Relaxed structures from a DFT study of interstitial H in amorphous Ga-Zn oxide (Ga:Zn = 2:1)

They can include metastable forms and reference structures, such as a clean host or a free molecule. Learned potentials proposed many of the starting structures, and made any amorphous part.

A periodic cell (Ga48O96Zn24), relaxed in r2SCAN:
168
Lattice="12.7984 0 0 0 12.7984 0 0 0 12.7984" pbc="T T T"
O 0.487 0.42 0.078
Ga 6.636 0.506 0.063
Ga 8.285 3.316 0.096
O 7.684 9.276 0.121
Ga 12.606 4.777 0.155
O 10.44 1.466 0.479
O 6.618 4.237 0.456
Zn 12.547 7.962 0.84
O 5.269 11.109 0.762
O 9.03 6.601 0.88
Ga 9.755 12.582 0.884
Ga 3.477 1.427 0.977
Ga 4.575 7.51 1.039
O 5.356 1.47 1.104
O 9.729 4.051 1.07
O 12.398 3.154 1.207
Zn 3.025 4.604 1.17
Zn 7.232 5.97 1.303
O 7.894 12.677 1.276
Zn 9.074 8.552 1.412
Ga 6.493 9.919 1.399
O 12.07 6.036 1.532
O 2.455 2.811 1.628
O 10.986 8.97 1.616
Ga 10.717 2.71 1.837
Ga 5.987 3.078 1.816
O 2.816 0.005 1.885
Zn 0.932 12.541 1.926
O 3.859 6.158 2.025
O 7.723 2.622 2.134
Zn 10.232 5.652 2.17
O 5.657 8.463 2.239
O 1.08 7.839 2.303
Zn 4.048 11.491 2.278
O 10.708 12.099 2.367
Ga 11.521 10.492 2.547
O 0.56 10.703 2.467
Ga 0.941 2.78 2.646
O 7.562 10.49 2.789
O 0.195 1.171 2.946
O 4.705 3.744 2.933
O 3.45 9.798 3.01
Ga 7.172 12.271 2.954
O 6.687 5.608 3.082
Ga 0.448 6.28 3.134
Ga 1.654 9.362 3.123
O 8.7 8.059 3.317
O 0.527 4.399 3.415
O 10.297 2.202 3.522
Ga 4.879 5.691 3.543
O 5.409 12.26 3.464
Ga 8.482 2.245 3.737
Zn 10.511 8.138 3.738
Ga 4.778 8.93 3.935
O 9.653 5.155 3.967
Zn 11.525 0.745 4.082
O 8.034 0.507 4.153
O 11.811 6.875 4.215
O 11.166 9.854 4.246
Zn 7.611 9.181 4.336
Ga 7.861 5.266 4.444
Ga 4.032 3.2 4.608
O 4.554 7.264 4.618
O 2.232 2.924 4.694
O 1.594 6.223 4.714
Ga 4.583 0.014 4.989
O 7.689 3.407 4.969
O 1.734 9.211 4.966
O 2.785 12.482 4.974
O 5.139 1.826 5.123
O 5.943 9.751 5.104
Ga 10.954 5.614 5.227
Ga 1.154 4.449 5.279
O 4.516 4.865 5.255
Zn 1.797 1.199 5.689
O 12.705 1.316 5.653
O 7.437 6.442 5.711
O 10.567 12.29 5.678
Zn 2.035 10.941 5.815
Zn 8.59 12.423 5.75
O 12.131 4.423 5.913
Ga 1.522 7.657 5.861
Ga 11.258 10.535 5.906
Ga 6.671 2.411 6.168
Ga 4.323 6.421 6.298
O 8.005 10.724 6.514
O 0.143 10.949 6.471
O 10.211 6.584 6.648
O 5.142 12.316 6.66
Ga 11.632 0.519 6.841
O 7.77 1.072 6.808
Ga 6.084 10.728 6.838
O 1.868 4.569 7.054
O 2.866 7.214 7.077
Ga 8.424 6.429 7.198
O 0.236 7.467 7.188
O 10.509 9.512 7.208
O 2.787 1.67 7.387
O 10.499 1.873 7.366
Zn 11.525 3.466 7.407
Ga 11.306 7.891 7.501
O 5.691 2.99 7.559
Zn 4.648 1.252 7.74
O 5.45 6.375 7.764
O 5.057 9.357 7.754
O 2.417 10.838 7.786
Zn 1.52 6.198 8.143
Ga 8.968 1.296 8.171
Ga 2.086 3.15 8.16
O 8.092 5.011 8.293
O 7.943 7.917 8.261
Ga 8.534 10.885 8.334
Ga 0.626 11.073 8.26
O 12.483 12.703 8.327
Zn 6.092 4.655 8.465
Ga 6.063 7.955 8.482
O 6.735 11.309 8.632
O 0.256 2.866 8.717
Ga 3.631 9.997 8.829
O 9.5 12.41 8.768
O 10.804 4.347 9.053
O 10.943 7.593 9.287
O 8.389 2.407 9.439
Ga 0.148 1.183 9.537
Ga 9.043 4.115 9.575
Ga 9.26 8.211 9.627
O 5.219 1.051 9.665
O 2.799 3.436 9.842
O 0.133 10.305 9.786
O 0.819 5.619 9.859
O 2.706 8.751 9.925
O 8.899 9.969 9.908
Ga 12.348 4.234 10.007
Ga 5.758 12.077 9.96
O 1.75 0.588 10.11
O 4.316 10.993 10.239
Zn 6.627 2.342 10.302
O 6.133 4.21 10.333
O 5.703 8.148 10.269
Zn 3.471 1.732 10.453
Zn 10.398 12.376 10.489
Zn 12.351 7.098 10.566
O 11.549 1.072 10.699
O 3.875 5.99 10.837
Ga 3.965 7.777 10.874
Ga 1.261 9.564 10.983
O 8.728 7.237 11.058
Ga 2.544 4.729 11.175
O 8.873 4.402 11.401
O 6.78 12.071 11.48
O 12.684 3.352 11.555
Zn 8.213 10.725 11.618
O 11.444 5.726 11.7
Zn 7.008 7.848 11.67
Ga 5.362 4.924 11.806
O 0.348 8.252 11.85
Ga 1.825 12.617 11.782
O 7.501 1.901 12.035
Ga 9.65 5.95 12.023
O 3.436 0.723 12.085
O 2.083 10.829 12.051
O 9.834 11.625 12.134
Zn 4.035 10.565 12.166
Ga 12.109 1.742 12.373
O 3.93 3.897 12.36
O 3.877 8.572 12.544
O 1.579 5.23 12.694
O 5.896 6.626 12.753

A periodic cell (Ga48HO96Zn24, charge -1), relaxed in r2SCAN:
169
Lattice="12.7984 0 0 0 12.7984 0 0 0 12.7984" pbc="T T T"
O 0.576 0.512 0.129
Ga 8.287 3.489 0.087
Ga 6.792 0.629 0.193
Ga 12.562 4.879 0.196
O 10.491 1.56 0.509
O 6.601 4.303 0.51
O 8.93 6.737 0.751
Zn 12.556 8.008 0.823
O 5.338 10.944 0.822
Ga 9.864 12.661 0.933
O 9.717 4.236 1.034
Ga 3.572 1.384 1.079
Zn 3.051 4.614 1.094
Ga 4.58 7.521 1.069
O 5.443 1.519 1.171
O 12.388 3.243 1.254
Zn 7.129 6.138 1.262
O 11.076 9.217 1.295
Ga 6.606 9.756 1.336
Zn 9.215 8.739 1.435
O 8.031 12.786 1.397
O 11.99 6.136 1.53
O 2.559 2.822 1.631
Ga 10.646 2.897 1.832
Ga 6.056 3.127 1.882
Zn 1.13 12.544 1.936
O 3.857 6.153 2.033
O 6.062 8.11 1.992
O 3.029 12.733 1.998
O 7.785 2.728 2.261
Zn 10.078 6.045 2.28
O 1.063 7.868 2.321
O 10.938 12.161 2.344
Ga 11.719 10.489 2.434
O 0.774 10.693 2.401
Zn 4.225 11.369 2.376
Ga 0.998 2.867 2.589
O 7.859 10.299 2.562
O 0.468 1.21 2.949
O 3.699 9.533 2.898
O 4.764 3.805 2.968
Ga 7.38 12.008 2.985
Ga 1.832 9.333 3.097
O 6.716 5.748 3.162
Ga 0.377 6.35 3.157
O 9.065 7.734 3.175
O 0.618 4.481 3.372
O 10.333 2.145 3.455
Ga 4.841 5.719 3.568
O 5.633 12.058 3.563
Zn 11.639 0.698 3.78
Ga 8.526 2.057 3.78
O 9.64 4.911 3.906
Zn 7.293 7.765 3.925
O 11.396 9.932 4.127
O 8.254 0.281 4.173
O 11.674 6.79 4.219
Ga 7.869 4.957 4.413
Zn 10.399 8.305 4.395
Ga 4.774 9.128 4.396
H 6.466 9.114 4.432
Ga 4.041 3.161 4.598
O 2.231 2.941 4.707
O 1.566 6.287 4.732
O 4.611 7.308 4.711
O 5.152 1.747 4.927
O 1.927 9.202 4.947
O 7.674 3.211 5.024
O 2.789 12.481 4.975
Ga 4.611 12.639 5.029
Ga 10.938 5.388 5.132
Ga 1.2 4.491 5.261
O 4.454 4.869 5.251
O 12.603 0.893 5.463
O 7.585 6.399 5.517
Zn 1.714 1.16 5.567
O 4.603 10.494 5.599
O 12.172 4.25 5.835
Ga 1.557 7.703 5.891
Ga 11.436 10.422 5.879
Zn 2.398 10.843 5.939
Zn 8.524 12.225 5.857
Ga 6.534 2.19 6.162
O 10.422 11.935 6.176
Ga 4.286 6.392 6.33
O 10.492 8.897 6.361
O 0.264 10.602 6.626
O 10.225 6.178 6.702
Ga 11.543 0.445 6.82
O 7.802 1.028 6.796
O 7.669 10.751 6.774
O 5.184 12.703 6.796
O 1.881 4.612 7.05
Ga 8.402 6.375 7.128
O 2.891 7.253 7.129
Ga 5.791 10.962 7.086
O 0.276 7.367 7.192
Ga 11.303 7.599 7.341
O 2.612 1.682 7.356
O 10.52 1.878 7.351
Zn 11.499 3.516 7.443
O 5.566 2.979 7.47
O 5.521 6.373 7.7
Zn 4.441 1.354 7.901
O 2.538 10.976 7.925
O 5.071 9.402 7.966
Ga 8.957 1.371 8.152
Ga 2.006 3.174 8.154
O 8.02 4.962 8.197
Zn 1.568 6.199 8.178
O 7.943 7.874 8.165
Ga 0.718 11.135 8.311
O 12.576 12.766 8.258
Zn 6.048 4.591 8.404
Ga 6.073 7.939 8.507
Ga 8.198 11.135 8.536
O 0.19 2.935 8.752
O 6.458 11.574 8.86
O 9.35 12.524 8.925
Ga 3.652 10.054 9.015
O 10.762 4.415 9.059
O 10.954 7.784 9.146
O 8.367 2.473 9.424
Ga 0.172 1.214 9.526
Ga 8.985 4.194 9.547
Ga 9.224 8.285 9.514
O 5.112 1.251 9.832
O 2.721 3.554 9.807
O 0.797 5.663 9.888
O 8.748 10.006 9.877
O 0.203 10.489 9.89
O 2.7 8.796 10.018
Ga 12.274 4.298 10.065
O 1.785 0.742 10.167
O 6.129 4.245 10.297
O 5.712 8.122 10.291
Ga 5.553 12.291 10.256
Zn 6.658 2.384 10.372
Zn 12.291 7.21 10.502
O 4.222 11.07 10.46
Zn 10.345 12.55 10.564
O 11.607 1.132 10.733
O 3.79 6.029 10.733
Zn 3.489 2.076 10.76
O 8.748 7.21 10.881
Ga 3.981 7.796 10.931
Ga 2.386 4.879 11.095
Ga 1.264 9.632 11.064
O 8.849 4.489 11.36
O 12.664 3.437 11.607
O 11.441 5.792 11.637
Zn 7.074 7.81 11.65
O 6.773 12.205 11.619
Ga 5.283 4.967 11.717
Zn 8.203 10.807 11.652
O 0.356 8.26 11.817
Ga 1.863 12.678 11.773
Ga 9.648 6.026 11.998
O 7.589 2.005 12.087
O 3.475 0.758 12.162
O 3.869 3.889 12.227
O 2.039 10.893 12.177
O 9.817 11.727 12.167
Ga 12.165 1.805 12.427
Zn 3.962 10.536 12.352
O 5.781 6.598 12.594
O 3.786 8.547 12.609
O 1.558 5.29 12.721
O 7.774 9.273 12.767

A periodic cell (Ga48HO96Zn24, charge -1), relaxed in HSE06:
169
Lattice="12.7984 0 0 0 12.7984 0 0 0 12.7984" pbc="T T T"
O 0.575 0.519 0.134
Ga 8.273 3.508 0.058
Ga 6.801 0.646 0.193
Ga 12.542 4.879 0.189
O 10.494 1.547 0.499
O 6.601 4.304 0.515
O 8.929 6.728 0.753
Zn 12.559 8.014 0.826
O 5.319 10.917 0.831
Ga 9.863 12.654 0.932
O 9.695 4.221 1.021
Ga 3.57 1.39 1.078
Zn 3.035 4.621 1.097
Ga 4.587 7.503 1.056
O 5.441 1.53 1.158
O 12.368 3.251 1.254
Zn 7.128 6.136 1.269
O 11.076 9.222 1.3
Ga 6.597 9.75 1.346
Zn 9.216 8.733 1.427
O 8.031 12.786 1.395
O 11.993 6.134 1.532
O 2.564 2.825 1.64
Ga 10.625 2.888 1.811
Ga 6.056 3.128 1.883
Zn 1.131 12.548 1.949
O 3.864 6.151 2.034
O 6.055 8.1 1.983
O 3.028 12.736 1.984
O 7.772 2.716 2.272
Zn 10.085 6.05 2.283
O 1.06 7.871 2.332
O 10.942 12.163 2.336
Ga 11.715 10.492 2.437
O 0.767 10.693 2.414
Zn 4.226 11.379 2.383
Ga 0.982 2.876 2.556
O 7.835 10.311 2.567
O 3.686 9.551 2.921
O 0.476 1.224 2.953
O 4.776 3.805 2.979
Ga 7.372 12.017 2.983
Ga 1.825 9.336 3.109
O 6.718 5.745 3.173
Ga 0.377 6.348 3.157
O 9.063 7.741 3.171
O 10.322 2.147 3.437
O 0.657 4.486 3.359
Ga 4.846 5.721 3.568
O 5.629 12.082 3.566
Zn 11.643 0.721 3.777
Ga 8.522 2.053 3.779
O 9.643 4.917 3.909
Zn 7.296 7.755 3.931
O 11.378 9.943 4.127
O 8.249 0.281 4.173
O 11.668 6.782 4.207
Ga 7.877 4.957 4.415
Zn 10.405 8.305 4.389
Ga 4.773 9.13 4.394
H 6.464 9.13 4.407
Ga 4.047 3.172 4.605
O 2.246 2.95 4.739
O 1.545 6.288 4.743
O 4.624 7.311 4.71
O 5.157 1.764 4.953
O 7.688 3.214 5.026
O 1.92 9.202 4.956
O 2.808 12.486 4.99
Ga 4.623 12.659 5.035
Ga 10.939 5.391 5.133
O 4.449 4.882 5.249
Ga 1.202 4.489 5.258
O 12.607 0.886 5.464
O 7.6 6.395 5.519
Zn 1.722 1.164 5.566
O 4.617 10.485 5.606
O 12.17 4.247 5.821
Ga 1.555 7.703 5.896
Ga 11.429 10.415 5.879
Zn 2.435 10.837 5.943
Zn 8.534 12.23 5.86
Ga 6.555 2.2 6.168
O 10.427 11.929 6.184
Ga 4.292 6.402 6.325
O 10.496 8.889 6.357
O 0.249 10.587 6.63
O 10.231 6.183 6.701
Ga 11.554 0.431 6.818
O 7.82 1.038 6.797
O 7.672 10.759 6.785
O 5.2 12.699 6.794
O 1.859 4.606 7.057
Ga 8.411 6.383 7.13
O 2.89 7.243 7.121
Ga 5.799 10.961 7.085
O 0.274 7.376 7.195
Ga 11.304 7.602 7.346
O 2.624 1.688 7.373
O 10.534 1.86 7.357
Zn 11.51 3.499 7.432
O 5.592 2.983 7.476
O 5.524 6.385 7.693
Zn 4.46 1.359 7.889
O 2.531 10.959 7.929
O 5.079 9.414 7.98
Ga 8.972 1.364 8.157
Ga 2.008 3.176 8.156
O 8.032 4.98 8.206
Zn 1.556 6.195 8.171
O 7.945 7.874 8.171
O 12.592 12.756 8.25
Ga 0.713 11.115 8.304
Zn 6.062 4.606 8.405
Ga 6.075 7.945 8.505
Ga 8.195 11.141 8.542
O 0.195 2.917 8.753
O 6.46 11.58 8.865
O 9.35 12.52 8.933
Ga 3.655 10.059 9.022
O 10.776 4.402 9.053
O 10.947 7.789 9.145
O 8.373 2.481 9.409
Ga 0.182 1.197 9.518
Ga 9.002 4.192 9.537
Ga 9.224 8.292 9.517
O 5.114 1.242 9.832
O 2.703 3.546 9.819
O 0.785 5.654 9.885
O 8.744 10.009 9.877
O 0.195 10.486 9.885
Ga 12.29 4.277 10.05
O 2.701 8.807 10.024
O 1.783 0.729 10.177
O 6.117 4.245 10.296
O 5.704 8.114 10.285
Ga 5.559 12.288 10.262
Zn 6.66 2.39 10.355
Zn 12.285 7.196 10.509
O 4.233 11.067 10.462
Zn 10.374 12.507 10.56
O 11.625 1.099 10.727
Zn 3.467 2.038 10.725
O 3.78 6.031 10.725
O 8.75 7.233 10.892
Ga 3.975 7.793 10.922
Ga 2.396 4.87 11.106
Ga 1.253 9.634 11.06
O 8.841 4.508 11.341
O 12.618 3.432 11.608
Zn 7.067 7.82 11.647
O 6.764 12.209 11.635
Ga 5.276 4.973 11.71
O 11.427 5.803 11.651
Zn 8.197 10.808 11.661
O 0.347 8.267 11.813
Ga 1.859 12.678 11.789
Ga 9.638 6.036 11.995
O 7.585 2.016 12.078
O 3.459 0.769 12.167
O 3.864 3.919 12.234
O 2.033 10.892 12.165
O 9.816 11.718 12.171
Zn 3.954 10.516 12.348
Ga 12.155 1.791 12.413
O 5.785 6.591 12.587
O 3.787 8.526 12.603
O 1.538 5.269 12.711
O 7.763 9.276 12.778

A periodic cell (Ga48O96Zn24), relaxed in r2SCAN:
168
Lattice="12.7984 0 0 0 12.7984 0 0 0 12.7984" pbc="T T T"
Ga 8.317 3.427 0.013
O 0.538 0.495 0.061
Ga 12.574 4.87 0.138
O 7.783 9.288 0.066
Ga 6.781 0.574 0.154
O 10.48 1.541 0.476
O 6.627 4.243 0.455
O 8.967 6.682 0.718
Zn 12.522 7.989 0.756
O 5.345 10.934 0.789
Ga 9.832 12.65 0.914
Ga 3.551 1.4 1.004
O 9.697 4.194 1.009
O 5.424 1.512 1.068
Zn 3.041 4.639 1.077
Ga 4.624 7.527 1.053
O 12.377 3.25 1.208
Zn 7.198 6.019 1.197
O 11.056 9.208 1.235
Zn 9.239 8.621 1.35
Ga 6.595 9.782 1.427
O 7.988 12.648 1.362
O 11.992 6.125 1.485
O 2.561 2.838 1.595
Ga 10.649 2.87 1.804
Ga 6.067 3.072 1.834
Zn 1.075 12.587 1.873
O 2.966 12.732 1.873
O 3.856 6.182 2.029
O 6.038 8.13 2.08
O 7.782 2.635 2.219
Zn 10.102 5.988 2.244
O 1.009 7.894 2.286
Zn 4.218 11.432 2.308
O 10.884 12.154 2.344
Ga 11.647 10.48 2.397
O 0.693 10.752 2.387
Ga 0.985 2.888 2.523
O 3.6 9.588 2.753
O 0.444 1.243 2.914
O 4.797 3.78 2.938
O 7.588 10.272 2.876
Ga 1.762 9.392 2.951
Ga 7.284 12.057 3.018
O 6.755 5.687 3.094
Ga 0.355 6.356 3.111
O 9.004 7.751 3.134
O 0.654 4.502 3.33
O 10.343 2.144 3.441
O 5.523 12.358 3.412
Ga 4.895 5.688 3.479
Zn 11.639 0.69 3.765
Ga 8.535 2.06 3.766
Zn 7.177 7.699 3.775
O 9.658 4.899 3.873
O 11.427 9.852 4.083
O 8.238 0.297 4.167
O 11.653 6.785 4.17
Ga 7.9 4.97 4.4
Zn 10.337 8.276 4.368
Ga 4.19 9.151 4.469
Ga 4.074 3.192 4.59
O 2.267 2.974 4.694
O 1.565 6.332 4.677
O 4.939 7.466 4.674
O 2.214 9.183 4.888
O 2.79 12.461 4.931
O 5.132 1.777 5.014
O 7.694 3.229 5.004
Ga 4.625 12.616 5.013
Ga 10.955 5.377 5.102
Ga 1.229 4.516 5.219
O 4.462 4.968 5.168
O 12.659 0.818 5.427
O 4.949 10.508 5.359
Zn 1.753 1.203 5.526
O 7.597 6.433 5.468
O 12.203 4.247 5.791
Ga 11.399 10.401 5.816
Zn 8.529 12.22 5.829
Ga 1.595 7.707 5.866
Zn 2.11 10.991 5.899
O 10.441 11.936 6.092
Ga 6.568 2.23 6.163
Ga 4.44 6.478 6.268
O 10.492 8.877 6.336
O 0.257 10.536 6.557
O 10.244 6.177 6.663
Ga 11.559 0.431 6.771
O 7.791 1.017 6.787
O 7.745 10.722 6.752
O 5.149 12.627 6.791
O 1.896 4.63 7.014
O 2.975 7.262 7.031
Ga 5.864 10.921 7.02
Ga 8.415 6.397 7.091
O 0.328 7.417 7.17
O 2.64 1.686 7.317
O 10.534 1.863 7.289
Ga 11.332 7.587 7.308
Zn 11.523 3.498 7.392
O 5.587 3.015 7.465
O 5.592 6.4 7.686
Zn 4.481 1.351 7.832
O 5.062 9.385 7.873
O 2.495 10.923 7.854
Ga 8.98 1.352 8.118
Ga 2.03 3.183 8.107
Zn 1.638 6.215 8.141
O 7.982 7.893 8.147
O 8.052 4.976 8.16
O 12.566 12.705 8.214
Ga 0.687 11.072 8.292
Zn 6.082 4.612 8.412
Ga 6.118 7.978 8.496
Ga 8.243 11.106 8.52
O 0.217 2.901 8.695
O 6.492 11.503 8.819
Ga 3.654 10.048 8.942
O 9.386 12.506 8.882
O 10.8 4.398 9.008
O 10.979 7.753 9.112
O 8.384 2.465 9.378
Ga 0.17 1.179 9.466
Ga 9.023 4.176 9.49
Ga 9.262 8.279 9.503
O 5.141 1.217 9.768
O 2.741 3.53 9.776
O 0.833 5.652 9.829
O 0.172 10.395 9.846
O 8.783 9.995 9.887
Ga 12.325 4.275 10
O 2.723 8.779 9.963
O 1.773 0.666 10.101
Ga 5.577 12.255 10.185
Zn 6.673 2.36 10.336
O 6.166 4.23 10.29
O 5.75 8.157 10.278
O 4.217 11.061 10.39
Zn 12.332 7.183 10.452
Zn 10.339 12.528 10.547
Zn 3.454 1.97 10.613
O 11.591 1.129 10.663
O 3.842 6.028 10.685
O 8.766 7.241 10.895
Ga 4.009 7.797 10.889
Ga 1.284 9.598 11.022
Ga 2.452 4.856 11.081
O 8.88 4.464 11.308
O 12.672 3.422 11.557
O 11.462 5.787 11.597
O 6.768 12.159 11.571
Ga 5.32 4.962 11.704
Zn 7.094 7.852 11.663
Zn 8.204 10.783 11.659
Ga 1.852 12.65 11.741
O 0.389 8.223 11.783
Ga 9.67 6.001 11.942
O 7.621 1.933 12.041
O 3.449 0.762 12.091
O 2.05 10.864 12.129
O 3.884 3.939 12.23
O 9.821 11.711 12.151
Zn 3.987 10.528 12.297
Ga 12.138 1.795 12.357
O 5.84 6.598 12.615
O 3.834 8.534 12.575
O 1.565 5.293 12.676

A periodic cell (Ga48HO96Zn24, charge +1), relaxed in r2SCAN:
169
Lattice="12.7984 0 0 0 12.7984 0 0 0 12.7984" pbc="T T T"
O 0.534 0.446 0.069
Ga 6.646 0.521 0.106
Ga 8.261 3.329 0.083
Ga 12.621 4.787 0.105
O 10.442 1.484 0.441
O 6.602 4.233 0.485
Zn 12.644 7.932 0.811
Zn 9.34 8.638 0.757
O 5.317 11.097 0.771
O 9.041 6.676 0.905
Ga 9.768 12.61 0.888
Ga 3.519 1.444 0.981
O 9.738 4.124 0.977
Zn 3.047 4.639 1.113
Ga 4.606 7.509 1.065
O 5.391 1.475 1.15
O 12.394 3.179 1.164
Zn 7.217 5.968 1.236
Ga 6.53 9.871 1.321
O 7.902 12.614 1.292
O 12.101 6.06 1.488
O 2.525 2.852 1.619
O 11.001 8.991 1.568
Ga 10.689 2.762 1.773
Ga 6.061 3.057 1.883
Zn 1.058 12.552 1.892
O 2.936 0.037 1.959
O 3.898 6.142 2.024
O 7.802 2.592 2.137
Zn 10.294 5.683 2.127
O 5.743 8.462 2.221
O 1.108 7.853 2.3
O 0.685 10.687 2.329
Zn 4.105 11.454 2.304
O 10.792 12.148 2.347
Ga 11.651 10.547 2.453
Ga 0.978 2.821 2.583
O 7.749 10.418 2.646
O 0.305 1.195 2.867
O 4.817 3.774 2.989
Ga 7.255 12.229 3.005
O 6.719 5.871 3.069
Ga 0.456 6.306 3.131
Ga 1.751 9.366 3.11
O 3.564 9.755 3.054
H 8.016 9.627 3.212
O 0.553 4.428 3.357
O 10.332 2.271 3.471
O 5.514 12.108 3.535
Ga 4.918 5.686 3.565
Zn 10.562 8.246 3.644
Ga 8.508 2.29 3.814
O 8.653 8.272 3.792
Zn 11.551 0.753 3.866
O 9.515 5.38 3.881
Ga 4.971 8.948 3.984
O 8.199 0.438 4.144
Ga 8.044 6.502 4.129
O 11.361 9.9 4.129
O 11.752 6.855 4.166
Ga 4.043 3.184 4.622
O 4.617 7.278 4.628
O 2.224 2.913 4.661
O 1.573 6.238 4.706
O 1.713 9.219 4.947
O 2.741 12.398 4.952
Ga 4.539 12.761 4.967
O 5.104 1.757 5.085
O 7.754 3.266 5.115
Ga 10.905 5.519 5.124
Ga 1.147 4.446 5.233
O 6.083 9.734 5.203
O 4.441 4.876 5.255
O 12.639 0.994 5.48
Zn 1.744 1.166 5.583
Zn 8.04 8.94 5.645
O 12.087 4.305 5.785
O 7.524 6.966 5.81
Ga 1.482 7.675 5.848
Zn 8.54 12.376 5.814
Ga 11.234 10.382 5.867
Zn 1.954 10.91 5.876
O 10.437 12.053 5.914
Ga 6.675 2.314 6.183
Ga 4.264 6.431 6.282
O 10.235 9.03 6.608
O 0.06 10.617 6.631
O 10.181 6.224 6.706
O 7.952 10.645 6.691
O 5.046 12.292 6.668
Ga 11.55 0.447 6.782
O 7.676 0.908 6.937
Ga 5.962 10.716 6.879
O 1.823 4.562 7.011
O 2.826 7.235 7.075
O 0.181 7.372 7.134
Ga 8.391 6.303 7.25
O 2.695 1.642 7.314
O 10.466 1.844 7.301
Ga 11.22 7.673 7.348
Zn 11.436 3.489 7.364
O 5.611 2.914 7.52
Zn 4.551 1.223 7.726
O 5.438 6.327 7.717
O 4.997 9.324 7.8
O 2.377 10.852 7.839
Ga 2.044 3.132 8.101
Zn 1.494 6.174 8.108
Ga 8.967 1.282 8.185
O 12.526 12.731 8.235
O 7.982 4.896 8.267
O 7.916 7.81 8.347
Ga 0.593 11.073 8.33
Zn 5.971 4.564 8.436
Ga 6.009 7.894 8.483
Ga 8.362 11.034 8.494
O 0.207 2.87 8.663
O 6.579 11.351 8.692
Ga 3.585 9.993 8.875
O 9.481 12.427 8.888
O 10.754 4.334 9.045
O 10.94 7.683 9.183
Ga 0.157 1.182 9.484
O 8.379 2.379 9.463
Ga 8.994 4.09 9.568
Ga 9.258 8.231 9.616
O 5.144 1.095 9.675
O 2.761 3.474 9.774
O 0.78 5.624 9.826
O 8.858 9.98 9.916
O 0.082 10.512 9.944
Ga 12.33 4.215 9.958
O 2.639 8.769 9.975
Ga 5.624 12.137 10.026
O 1.768 0.638 10.093
Zn 6.609 2.314 10.304
O 6.101 4.183 10.317
O 5.654 8.139 10.263
O 4.24 10.992 10.3
Zn 3.453 1.832 10.506
Zn 12.315 7.103 10.497
Zn 10.517 12.296 10.54
O 11.592 1.044 10.688
O 3.854 6.004 10.806
Ga 3.917 7.789 10.905
Ga 1.22 9.617 11.035
Ga 2.51 4.756 11.115
O 8.85 7.357 11.166
O 8.781 4.458 11.375
O 12.695 3.359 11.513
O 6.737 12.127 11.485
Zn 7.004 7.81 11.582
Zn 8.172 10.832 11.575
O 11.439 5.731 11.667
Ga 1.842 12.633 11.741
Ga 5.333 4.918 11.778
O 0.273 8.272 11.804
O 7.506 1.899 12.045
Ga 9.662 5.913 12.05
O 3.453 0.735 12.092
O 2.071 10.852 12.115
Zn 4.008 10.557 12.229
O 9.854 11.569 12.183
O 3.897 3.881 12.289
Ga 12.143 1.748 12.354
O 3.872 8.567 12.584
O 1.585 5.266 12.655
O 5.892 6.623 12.702
O 7.687 9.296 12.792
